Relaxed point defects in Ni3Si2 (Cmcm)

Each is one defect in a periodic cell, named by the atoms that it adds and removes. Nearby atoms may have rearranged, and its site needn't be the most stable one. Unless it was free, the lattice is the bulk crystal's, which may come from another functional.

One interstitial Be atom (BeNi48Si32), relaxed in r2SCAN with the lattice free:
81
Lattice="6.0574 5.3567 6.8721 -6.0571 5.3548 6.8723 6.0567 -5.3793 6.8911" pbc="T T T"
Si 1.445 -0.639 1.704
Ni 2.118 1.207 3.025
Ni 2.117 -1.263 3.843
Ni 0.042 2.537 3.859
Ni 3.889 -0.052 5.143
Ni 2.402 2.617 5.143
Ni 3.736 -2.725 5.157
Si 1.444 0.584 5.164
Ni -2.296 2.669 5.165
Ni 2.111 -1.313 6.456
Si 4.2 1.756 6.488
Ni 0.021 2.439 6.472
Ni -3.94 4.076 6.459
Ni 3.96 4.105 6.45
Si 4.23 -1.755 7.168
Si 1.874 3.585 7.176
Ni 2.117 1.223 7.281
Ni 6.078 2.862 7.268
Si -1.858 3.544 7.254
Si 5.907 0.999 8.416
Si 6.081 -3.737 8.616
Ni 6.07 -1.258 8.606
Si 1.438 -0.669 8.592
Ni 3.821 -0.073 8.591
Si 0.039 1.615 8.606
Ni 3.758 2.635 8.575
Ni 0.032 4.063 8.58
Si 4.644 4.717 8.581
Ni 2.228 5.347 8.581
Ni -2.166 5.356 8.596
Si 0.035 6.318 8.578
Si 8.022 -1.887 9.938
Ni 2.116 1.224 9.902
Ni 6.098 2.766 9.88
Ni 3.992 6.593 9.903
Si 4.213 -1.801 9.996
Si -1.797 3.636 10.029
Si 1.878 3.598 10.001
Be 6.654 -0.042 10.317
Ni 6.073 5.329 10.306
Si 4.214 1.721 10.632
Si -1.795 7.018 10.58
Si 1.879 7.059 10.615
Ni 2.116 -1.304 10.729
Si 8.021 1.807 10.694
Ni 0.038 2.482 10.748
Ni 3.992 4.065 10.709
Ni 8.225 -0.112 11.961
Ni 3.819 -0.001 12.04
Si 1.436 0.589 12.039
Ni 6.07 1.179 12.024
Ni 2.394 2.624 12.035
Si 6.081 3.659 12.015
Si 0.03 4.338 12.034
Ni 2.225 5.304 12.031
Si 4.643 5.94 12.031
Ni 0.031 6.592 12.032
Si 0.039 9.041 12.006
Si 5.902 -1.077 12.217
Ni 3.996 4.045 13.332
Ni 0.034 2.499 13.354
Si 1.874 7.071 13.433
Si 7.936 1.63 13.456
Si 4.231 1.676 13.465
Ni 0.016 -0.027 13.75
Ni 6.073 5.303 13.754
Si 1.877 3.648 14.044
Ni 6.091 2.777 14.149
Ni 2.11 1.234 14.175
Ni 10.052 1.232 14.171
Ni 3.959 6.552 14.161
Ni 3.734 2.648 15.474
Ni 8.448 2.65 15.469
Si 4.631 4.703 15.474
Ni 2.169 5.385 15.543
Ni 2.4 8.037 15.469
Ni 6.095 2.794 16.755
Ni 4.016 6.597 16.762
Ni 6.079 5.317 17.187
Ni 4.017 4.035 17.614
Si 4.63 5.93 18.902
